Relaxed surfaces of Th2Zr3Ge4 (Pnma)

Miller indices refer to the conventional cell with roughly a = 7.4 Å, b = 14.2 Å, c = 7.5 Å. A slab's termination, or an adsorbate's site, needn't be the most stable one. Unless it was free, the lattice is the bulk crystal's, which may come from another functional.

A (101) slab with Ge2 beyond the crystal's formula (Ge66Th32Zr48), relaxed in r2SCAN:
146
Lattice="14.1896 0 0 0 21.1314 0 0 0 27.1268" pbc="T T F"
Ge 10.642 1.018 8.107
Ge 3.547 9.684 8.916
Ge 3.547 20.236 8.934
Ge 10.642 7.589 9.234
Ge 10.642 15.415 9.239
Ge 10.642 18.099 9.24
Th 8.552 20.186 9.228
Th 12.733 20.186 9.228
Th 1.123 4.461 9.303
Th 5.972 4.461 9.303
Ge 10.642 4.917 9.262
Th 8.487 9.599 9.318
Th 12.798 9.599 9.318
Th 1.097 15.029 9.331
Th 5.998 15.029 9.331
Zr 8.979 2.782 9.417
Zr 12.306 2.782 9.417
Ge 0.737 7.375 9.646
Ge 6.358 7.375 9.646
Zr 8.913 13.383 9.577
Zr 12.371 13.383 9.577
Ge 0.721 17.946 9.731
Ge 6.374 17.946 9.731
Ge 0.614 1.5 9.944
Ge 6.481 1.5 9.944
Zr 3.547 7.177 9.895
Ge 0.642 12.046 9.923
Ge 6.453 12.046 9.923
Zr 3.547 17.735 9.935
Zr 3.547 1.634 9.975
Zr 3.547 12.204 9.967
Ge 10.642 11.444 10.516
Ge 10.642 0.864 10.668
Zr 8.814 16.77 10.846
Zr 12.47 16.77 10.846
Ge 3.547 4.35 10.945
Zr 8.807 6.239 10.851
Zr 12.477 6.239 10.851
Zr 1.724 9.735 10.958
Zr 5.371 9.735 10.958
Ge 3.547 14.918 10.957
Zr 1.724 20.325 10.963
Zr 5.371 20.325 10.963
Ge 7.723 3.862 11.719
Ge 13.561 3.862 11.719
Ge 7.705 14.454 11.798
Ge 13.579 14.454 11.798
Zr 10.642 3.535 11.905
Zr 10.642 8.841 11.888
Zr 10.642 14.093 11.938
Zr 10.642 19.381 11.884
Ge 7.75 8.621 12.109
Ge 13.535 8.621 12.109
Ge 7.754 19.171 12.082
Ge 13.531 19.171 12.082
Th 1.422 6.179 12.533
Th 5.673 6.179 12.533
Ge 3.547 0.528 12.646
Zr 1.779 2.631 12.584
Zr 5.315 2.631 12.584
Ge 3.547 8.284 12.592
Ge 3.547 11.078 12.644
Zr 1.783 13.19 12.58
Zr 5.312 13.19 12.58
Th 1.423 16.746 12.596
Th 5.671 16.746 12.596
Ge 3.547 18.857 12.607
Th 8.419 0.926 12.656
Th 12.866 0.926 12.656
Th 8.45 11.498 12.662
Th 12.835 11.498 12.662
Ge 10.642 6.23 13.057
Ge 10.642 16.771 13.073
Ge 3.547 4.36 14.054
Ge 3.547 14.901 14.07
Ge 10.642 2.275 14.52
Th 8.518 4.385 14.531
Th 12.766 4.385 14.531
Zr 8.877 7.942 14.547
Zr 12.407 7.942 14.547
Th 1.355 9.633 14.465
Th 5.74 9.633 14.465
Ge 10.642 10.053 14.483
Ge 10.642 12.848 14.535
Zr 8.874 18.5 14.542
Zr 12.41 18.5 14.542
Th 1.324 20.206 14.471
Th 5.771 20.206 14.471
Ge 10.642 20.604 14.481
Th 8.517 14.952 14.594
Th 12.768 14.952 14.594
Ge 0.659 1.96 15.045
Ge 6.436 1.96 15.045
Ge 0.655 12.511 15.018
Ge 6.44 12.511 15.018
Zr 3.547 1.75 15.243
Zr 3.547 7.038 15.189
Zr 3.547 12.291 15.239
Zr 3.547 17.596 15.221
Ge 0.61 6.677 15.329
Ge 6.484 6.677 15.329
Ge 0.629 17.269 15.407
Ge 6.466 17.269 15.407
Zr 8.819 0.807 16.164
Zr 12.465 0.807 16.164
Ge 10.642 6.213 16.17
Zr 8.819 11.396 16.169
Zr 12.466 11.396 16.169
Ge 10.642 16.781 16.182
Zr 1.72 4.361 16.281
Zr 5.375 4.361 16.281
Zr 1.712 14.892 16.276
Zr 5.383 14.892 16.276
Ge 3.547 20.267 16.459
Ge 3.547 9.688 16.611
Zr 10.642 3.397 17.192
Zr 10.642 8.928 17.16
Ge 7.737 9.086 17.204
Ge 13.547 9.086 17.204
Zr 10.642 13.955 17.232
Zr 10.642 19.498 17.152
Ge 7.709 19.631 17.183
Ge 13.575 19.631 17.183
Ge 7.816 3.185 17.396
Ge 13.468 3.185 17.396
Ge 7.832 13.756 17.481
Ge 13.453 13.756 17.481
Zr 1.818 7.749 17.55
Zr 5.276 7.749 17.55
Zr 1.884 18.349 17.71
Zr 5.211 18.349 17.71
Th 8.192 6.103 17.795
Th 13.093 6.103 17.795
Th 1.392 11.532 17.808
Th 5.703 11.532 17.808
Th 8.218 16.671 17.823
Th 13.067 16.671 17.823
Th 1.457 0.946 17.899
Th 5.638 0.946 17.899
Ge 3.547 3.033 17.887
Ge 3.547 5.717 17.888
Ge 3.547 13.543 17.893
Ge 3.547 16.214 17.865
Ge 10.642 0.896 18.193
Ge 10.642 11.447 18.211
Ge 3.547 20.113 19.02

A (101) slab with Ge6 beyond the crystal's formula (Ge70Th32Zr48), relaxed in r2SCAN:
150
Lattice="14.1896 0 0 0 21.1314 0 0 0 28.0666" pbc="T T F"
Ge 10.642 1.017 8.614
Ge 10.642 11.597 8.577
Ge 3.547 4.315 8.809
Ge 3.547 9.632 9.369
Ge 3.547 20.331 9.389
Th 0.881 4.512 9.724
Th 6.213 4.512 9.724
Th 8.558 9.644 9.703
Th 12.726 9.644 9.703
Ge 10.642 15.477 9.737
Ge 10.642 18.121 9.725
Th 8.545 20.189 9.709
Th 12.739 20.189 9.709
Ge 10.642 4.908 9.774
Ge 10.642 7.55 9.751
Th 1.13 15.025 9.762
Th 5.964 15.025 9.762
Zr 8.973 13.352 9.894
Zr 12.311 13.352 9.894
Zr 9.003 2.756 9.965
Zr 12.282 2.756 9.965
Ge 0.735 17.935 10.116
Ge 6.36 17.935 10.116
Zr 3.547 1.794 10.267
Zr 3.547 7.062 10.283
Ge 0.676 7.425 10.268
Ge 6.419 7.425 10.268
Zr 3.547 17.771 10.339
Ge 0.61 1.511 10.443
Ge 6.485 1.511 10.443
Ge 0.616 12.065 10.404
Ge 6.479 12.065 10.404
Zr 3.547 12.181 10.433
Ge 10.642 11.446 11.141
Ge 10.642 0.827 11.18
Zr 8.801 16.798 11.32
Zr 12.484 16.798 11.32
Zr 8.854 6.234 11.43
Zr 12.431 6.234 11.43
Zr 1.74 9.754 11.405
Zr 5.354 9.754 11.405
Ge 3.547 14.907 11.406
Zr 1.711 20.328 11.386
Zr 5.384 20.328 11.386
Ge 3.547 4.383 11.471
Ge 7.721 14.433 12.188
Ge 13.563 14.433 12.188
Ge 7.747 3.868 12.276
Ge 13.537 3.868 12.276
Zr 10.642 8.829 12.376
Zr 10.642 14.103 12.389
Zr 10.642 19.373 12.39
Zr 10.642 3.516 12.454
Ge 7.744 8.625 12.566
Ge 13.54 8.625 12.566
Ge 7.764 19.189 12.555
Ge 13.521 19.189 12.555
Zr 1.767 2.62 13.021
Zr 5.328 2.62 13.021
Ge 3.547 8.278 13.045
Zr 1.769 13.194 13.043
Zr 5.326 13.194 13.043
Th 1.424 16.766 12.989
Th 5.671 16.766 12.989
Ge 3.547 18.871 13.017
Ge 3.547 0.529 13.069
Th 1.417 6.176 13.063
Th 5.678 6.176 13.063
Ge 3.547 11.092 13.106
Th 8.423 11.5 13.139
Th 12.861 11.5 13.139
Th 8.426 0.924 13.171
Th 12.858 0.924 13.171
Ge 10.642 16.786 13.548
Ge 10.642 6.217 13.616
Ge 3.547 4.346 14.519
Ge 3.547 14.914 14.45
Th 1.329 9.631 14.928
Th 5.766 9.631 14.928
Th 1.332 20.208 14.896
Th 5.763 20.208 14.896
Ge 10.642 2.261 15.049
Zr 8.864 7.938 15.024
Zr 12.42 7.938 15.024
Ge 10.642 10.039 14.961
Ge 10.642 12.854 15.022
Th 8.512 14.955 15.004
Th 12.772 14.955 15.004
Zr 8.862 18.511 15.046
Zr 12.423 18.511 15.046
Ge 10.642 20.603 14.997
Th 8.519 4.366 15.078
Th 12.765 4.366 15.078
Ge 0.669 1.943 15.511
Ge 6.426 1.943 15.511
Ge 0.65 12.506 15.501
Ge 6.445 12.506 15.501
Zr 3.547 17.615 15.613
Zr 3.547 1.758 15.676
Zr 3.547 7.029 15.678
Zr 3.547 12.302 15.69
Ge 0.653 17.264 15.79
Ge 6.442 17.264 15.79
Ge 0.626 6.699 15.878
Ge 6.469 6.699 15.878
Zr 1.759 14.898 16.636
Zr 5.336 14.898 16.636
Ge 10.642 16.749 16.595
Zr 8.806 0.803 16.681
Zr 12.478 0.803 16.681
Zr 1.706 4.333 16.746
Zr 5.389 4.333 16.746
Ge 10.642 6.225 16.661
Zr 8.835 11.377 16.661
Zr 12.449 11.377 16.661
Ge 3.547 9.686 16.926
Ge 3.547 20.304 16.886
Zr 10.642 8.951 17.634
Ge 7.705 19.62 17.624
Ge 13.579 19.62 17.624
Zr 10.642 3.36 17.727
Ge 7.711 9.067 17.663
Ge 13.574 9.067 17.663
Ge 7.771 13.707 17.799
Ge 13.513 13.707 17.799
Zr 10.642 14.07 17.784
Zr 10.642 19.338 17.8
Ge 7.83 3.197 17.95
Ge 13.455 3.197 17.95
Zr 1.908 18.375 18.102
Zr 5.187 18.375 18.102
Zr 1.878 7.78 18.172
Zr 5.217 7.78 18.172
Ge 3.547 3.011 18.342
Ge 3.547 5.654 18.33
Th 8.225 6.106 18.305
Th 13.059 6.106 18.305
Ge 3.547 13.581 18.316
Ge 3.547 16.224 18.292
Th 7.976 16.619 18.342
Th 13.308 16.619 18.342
Th 1.45 0.942 18.358
Th 5.644 0.942 18.358
Th 1.464 11.487 18.363
Th 5.631 11.487 18.363
Ge 10.642 0.8 18.677
Ge 10.642 11.5 18.698
Ge 10.642 16.817 19.257
Ge 3.547 9.534 19.489
Ge 3.547 20.115 19.453

A (101) slab with Ge4Zr5 beyond the crystal's formula (Ge32Th14Zr26), relaxed in r2SCAN:
72
Lattice="10.5657 0 0 0 14.1896 0 0 0 25.2425" pbc="T T F"
Ge 0.904 3.563 7.975
Ge 5.718 10.629 8.296
Ge 3.005 10.65 8.291
Th 6.104 6.047 8.368
Th 0.97 8.514 8.377
Th 1.019 12.82 8.382
Zr 7.765 8.923 8.63
Zr 7.703 12.418 8.619
Ge 3.406 0.744 8.664
Zr 6.178 1.125 8.785
Ge 3.181 6.383 8.752
Zr 3.427 3.55 8.941
Ge 9.036 0.678 8.959
Zr 8.932 3.556 9.01
Ge 9.099 6.459 8.972
Ge 9.681 10.678 9.552
Ge 6.22 3.563 9.945
Zr 4.349 8.829 9.913
Zr 4.367 12.503 9.856
Zr 0.877 1.715 9.97
Zr 0.833 5.374 10.022
Ge 6.681 7.712 10.847
Zr 1.726 10.651 10.95
Ge 6.686 13.556 10.871
Zr 7.036 10.642 10.989
Ge 1.954 7.759 11.17
Ge 1.952 13.535 11.165
Th 4.408 1.44 11.604
Zr 7.921 1.784 11.629
Ge 2.288 3.547 11.638
Zr 7.946 5.306 11.623
Th 4.399 5.667 11.604
Ge 10.06 3.525 11.683
Th 9.636 8.464 11.713
Th 9.633 12.838 11.729
Ge 4.339 10.645 12.116
Ge 6.227 3.545 13.127
Th 0.932 1.352 13.513
Th 0.93 5.726 13.529
Th 6.167 8.523 13.638
Zr 2.619 8.883 13.62
Ge 8.277 10.643 13.604
Ge 0.506 10.664 13.559
Zr 2.645 12.405 13.613
Th 6.158 12.75 13.639
Ge 8.613 0.655 14.078
Ge 8.612 6.431 14.073
Zr 3.529 3.547 14.253
Zr 8.84 3.539 14.293
Ge 3.88 0.634 14.372
Ge 3.885 6.478 14.395
Zr 9.733 8.816 15.22
Zr 6.217 5.361 15.33
Ge 4.346 10.627 15.298
Zr 9.689 12.475 15.272
Zr 6.198 1.686 15.386
Ge 0.884 3.512 15.691
Zr 1.634 10.634 16.232
Ge 1.467 7.73 16.271
Zr 7.139 10.64 16.302
Ge 1.53 13.511 16.283
Ge 7.384 7.807 16.49
Zr 4.387 13.065 16.458
Zr 2.863 1.772 16.624
Zr 2.801 5.267 16.612
Ge 7.159 13.445 16.578
Th 9.546 1.369 16.861
Ge 4.848 3.56 16.947
Th 9.595 5.675 16.866
Th 4.462 8.142 16.875
Ge 7.561 3.539 16.952
Ge 9.662 10.627 17.267

A (101) slab with Ge8 beyond the crystal's formula (Ge72Th32Zr48), relaxed in r2SCAN:
152
Lattice="14.1896 0 0 0 21.1314 0 0 0 28.0666" pbc="T T F"
Ge 3.547 3.285 8.101
Ge 3.547 5.688 8.126
Ge 10.642 1.01 8.573
Ge 10.642 11.613 8.563
Ge 3.547 9.784 9.395
Ge 3.547 20.252 9.398
Th 1.256 4.483 9.697
Th 5.839 4.483 9.697
Ge 10.642 4.902 9.71
Ge 10.642 7.547 9.7
Th 8.568 9.646 9.675
Th 12.717 9.646 9.675
Ge 10.642 15.496 9.748
Ge 10.642 18.127 9.721
Th 8.536 20.188 9.698
Th 12.748 20.188 9.698
Th 1.146 15.044 9.81
Th 5.948 15.044 9.81
Zr 8.993 2.769 9.877
Zr 12.292 2.769 9.877
Zr 8.983 13.364 9.886
Zr 12.301 13.364 9.886
Ge 0.738 17.944 10.175
Ge 6.357 17.944 10.175
Zr 3.547 1.707 10.269
Zr 3.547 7.237 10.315
Ge 0.638 7.448 10.326
Ge 6.457 7.448 10.326
Ge 0.61 12.102 10.435
Ge 6.485 12.102 10.435
Zr 3.547 17.757 10.396
Ge 0.605 1.523 10.484
Ge 6.489 1.523 10.484
Zr 3.547 12.27 10.464
Ge 10.642 0.854 11.133
Ge 10.642 11.444 11.128
Zr 8.843 6.217 11.351
Zr 12.442 6.217 11.351
Zr 1.742 9.801 11.413
Zr 5.353 9.801 11.413
Zr 8.806 16.804 11.352
Zr 12.478 16.804 11.352
Zr 1.718 20.328 11.422
Zr 5.377 20.328 11.422
Ge 3.547 14.952 11.493
Ge 3.547 4.338 11.639
Ge 7.702 3.863 12.16
Ge 13.582 3.863 12.16
Ge 7.726 14.425 12.192
Ge 13.559 14.425 12.192
Zr 10.642 8.812 12.339
Zr 10.642 3.522 12.378
Zr 10.642 14.107 12.385
Zr 10.642 19.381 12.367
Ge 7.726 8.604 12.516
Ge 13.559 8.604 12.516
Ge 7.748 19.205 12.554
Ge 13.536 19.205 12.554
Ge 3.547 0.515 13.111
Th 8.432 0.934 13.134
Th 12.852 0.934 13.134
Zr 1.759 2.588 13.067
Zr 5.336 2.588 13.067
Th 1.417 6.187 13.079
Th 5.678 6.187 13.079
Ge 3.547 8.315 13.078
Ge 3.547 11.124 13.133
Th 8.424 11.485 13.124
Th 12.861 11.485 13.124
Zr 1.762 13.213 13.092
Zr 5.333 13.213 13.092
Th 1.412 16.775 13.07
Th 5.683 16.775 13.07
Ge 3.547 18.863 13.066
Ge 10.642 6.202 13.549
Ge 10.642 16.789 13.548
Ge 3.547 4.342 14.519
Ge 3.547 14.929 14.518
Th 1.329 9.646 14.942
Th 5.766 9.646 14.942
Ge 10.642 10.008 14.934
Th 1.337 20.197 14.932
Th 5.757 20.197 14.932
Ge 10.642 2.269 15
Th 8.507 4.356 14.997
Th 12.778 4.356 14.997
Zr 8.857 7.918 14.975
Zr 12.427 7.918 14.975
Ge 10.642 12.817 14.989
Th 8.512 14.944 14.988
Th 12.772 14.944 14.988
Zr 8.854 18.544 15
Zr 12.43 18.544 15
Ge 10.642 20.616 14.955
Ge 0.653 1.926 15.513
Ge 6.442 1.926 15.513
Ge 0.631 12.527 15.55
Ge 6.464 12.527 15.55
Zr 3.547 1.75 15.7
Zr 3.547 7.025 15.682
Zr 3.547 12.319 15.728
Zr 3.547 17.609 15.688
Ge 0.631 6.706 15.874
Ge 6.464 6.706 15.874
Ge 0.608 17.269 15.907
Ge 6.487 17.269 15.907
Ge 10.642 16.794 16.428
Zr 8.813 0.804 16.645
Zr 12.471 0.804 16.645
Ge 10.642 6.18 16.574
Zr 1.711 4.328 16.715
Zr 5.384 4.328 16.715
Zr 8.837 11.33 16.654
Zr 12.448 11.33 16.654
Zr 1.748 14.915 16.715
Zr 5.347 14.915 16.715
Ge 3.547 9.688 16.938
Ge 3.547 20.277 16.934
Zr 10.642 8.862 17.602
Ge 7.705 9.03 17.632
Ge 13.58 9.03 17.632
Ge 7.7 19.609 17.583
Ge 13.584 19.609 17.583
Zr 10.642 3.374 17.671
Ge 7.733 13.684 17.74
Ge 13.552 13.684 17.74
Zr 10.642 13.895 17.752
Zr 10.642 19.425 17.797
Ge 7.832 3.187 17.892
Ge 13.452 3.187 17.892
Zr 1.888 7.767 18.18
Zr 5.207 7.767 18.18
Zr 1.898 18.363 18.19
Zr 5.197 18.363 18.19
Ge 3.547 3.005 18.345
Ge 3.547 5.635 18.318
Th 8.241 6.087 18.257
Th 13.043 6.087 18.257
Th 1.442 0.944 18.368
Th 5.653 0.944 18.368
Th 1.473 11.486 18.391
Th 5.622 11.486 18.391
Ge 3.547 13.585 18.367
Ge 3.547 16.23 18.357
Th 8.351 16.649 18.37
Th 12.934 16.649 18.37
Ge 10.642 0.879 18.668
Ge 10.642 11.348 18.672
Ge 3.547 9.518 19.504
Ge 3.547 20.121 19.493
Ge 10.642 15.444 19.941
Ge 10.642 17.847 19.966
